Relaxed structures: P63/m Si3N4(10-10) on R-3m Bi2GeTe4(0001)

3 cells of Si3N4(10-10) on 4 of Bi2GeTe4(0001), with [1-210] along [10-10]; the film is strained by −0.5% and −1.2% in the plane and +0.7% along its normal. The learned potential PET-MAD placed the film on the substrate, for up to three pairs of terminations. DFT then relaxed up to 6 Å on each side of the interface, with the rest of the substrate held and the rest of the film rigid, and the same atoms of each slab alone.

The strained slab of P63/m Si3N4(10-10) alone (72 N and 54 Si atoms), relaxed in r2SCAN+rVV10:
126
Lattice="0 7.5043 0 -8.6652 0 0 0 0 32" pbc="T T F"
N -7.286 0.329 7.139
N -4.355 0.258 7.12
N -1.425 0.329 7.139
N -7.229 5.045 7.074
N -4.355 5.023 7.07
N -1.481 5.045 7.074
Si -5.807 4.242 7.248
Si -2.904 4.241 7.247
N -5.797 2.651 7.582
N -2.913 2.651 7.582
N -0.023 2.764 7.728
Si -0.023 4.428 7.682
Si -7.268 1.74 7.929
Si -4.355 1.677 7.894
Si -1.442 1.74 7.929
Si -7.184 6.534 8.071
Si -4.355 6.509 8.132
Si -1.527 6.534 8.072
N -0.023 5.929 8.997
N -5.793 6.172 9.106
N -2.917 6.173 9.106
N -4.355 1.509 9.642
N -7.239 1.493 9.662
N -1.471 1.493 9.662
Si -5.794 1.417 10.575
Si -2.917 1.417 10.575
Si -0.023 1.422 10.576
Si -0.023 5.919 10.831
Si -5.795 5.959 10.842
Si -2.916 5.96 10.842
N -7.24 5.105 11.284
N -4.355 5.112 11.294
N -1.471 5.105 11.284
N -0.023 7.499 11.544
N -5.797 0.017 11.577
N -2.913 0.017 11.577
N -5.799 2.766 11.639
N -2.912 2.766 11.639
N -0.023 2.765 11.64
Si -7.244 3.571 12.093
Si -4.355 3.571 12.093
Si -1.467 3.571 12.093
Si -5.799 0.261 13.287
Si -2.911 0.261 13.287
Si -0.023 0.261 13.287
N -7.244 1.058 13.794
N -4.355 1.058 13.794
N -1.467 1.058 13.794
N -7.244 3.791 13.805
N -4.355 3.791 13.805
N -1.467 3.791 13.805
N -5.799 6.199 14.015
N -2.911 6.199 14.015
N -0.022 6.199 14.015
Si -7.244 5.376 14.477
Si -4.355 5.376 14.477
Si -1.467 5.376 14.477
Si -7.244 2.423 14.851
Si -4.355 2.423 14.851
Si -1.467 2.423 14.851
N -5.8 2.384 15.806
N -2.911 2.384 15.806
N -0.023 2.384 15.806
N -7.244 5.2 16.201
N -4.355 5.2 16.201
N -1.467 5.2 16.201
Si -5.8 5.161 17.156
Si -2.911 5.161 17.156
Si -0.023 5.161 17.156
Si -5.8 2.208 17.53
Si -2.911 2.208 17.53
Si -0.023 2.208 17.53
N -7.244 1.385 17.993
N -4.356 1.385 17.993
N -1.467 1.385 17.993
N -5.8 3.793 18.201
N -2.911 3.793 18.201
N -0.023 3.793 18.201
N -5.8 6.526 18.213
N -2.911 6.526 18.213
N -0.023 6.526 18.213
Si -7.244 7.323 18.72
Si -4.355 7.323 18.72
Si -1.467 7.323 18.72
Si -5.799 4.013 19.914
Si -2.911 4.013 19.914
Si -0.023 4.013 19.914
N -7.244 0.049 20.44
N -4.355 0.049 20.44
N -1.467 0.049 20.44
N -7.244 4.808 20.405
N -4.356 4.808 20.405
N -1.467 4.808 20.405
N -5.8 2.458 20.66
N -2.912 2.458 20.66
N -0.023 2.458 20.66
Si -7.244 1.634 21.114
Si -4.356 1.634 21.114
Si -1.467 1.634 21.114
Si -7.244 6.164 21.46
Si -4.356 6.164 21.46
Si -1.467 6.164 21.46
N -5.8 6.095 22.404
N -2.912 6.095 22.404
N -0.023 6.095 22.404
N -7.243 1.509 22.854
N -4.355 1.509 22.854
N -1.466 1.509 22.854
Si -5.799 1.214 23.813
Si -2.91 1.214 23.813
Si -0.022 1.214 23.813
Si -5.799 6.056 24.157
Si -2.911 6.056 24.157
Si -0.023 6.056 24.157
N -7.244 5.125 24.562
N -4.356 5.125 24.562
N -1.467 5.125 24.562
Si -7.246 3.516 24.74
Si -4.358 3.516 24.74
Si -1.469 3.516 24.74
N -5.802 2.723 24.825
N -2.914 2.723 24.825
N -0.025 2.723 24.825
N -5.796 7.503 24.883
N -2.908 7.503 24.883
N -0.019 7.503 24.883
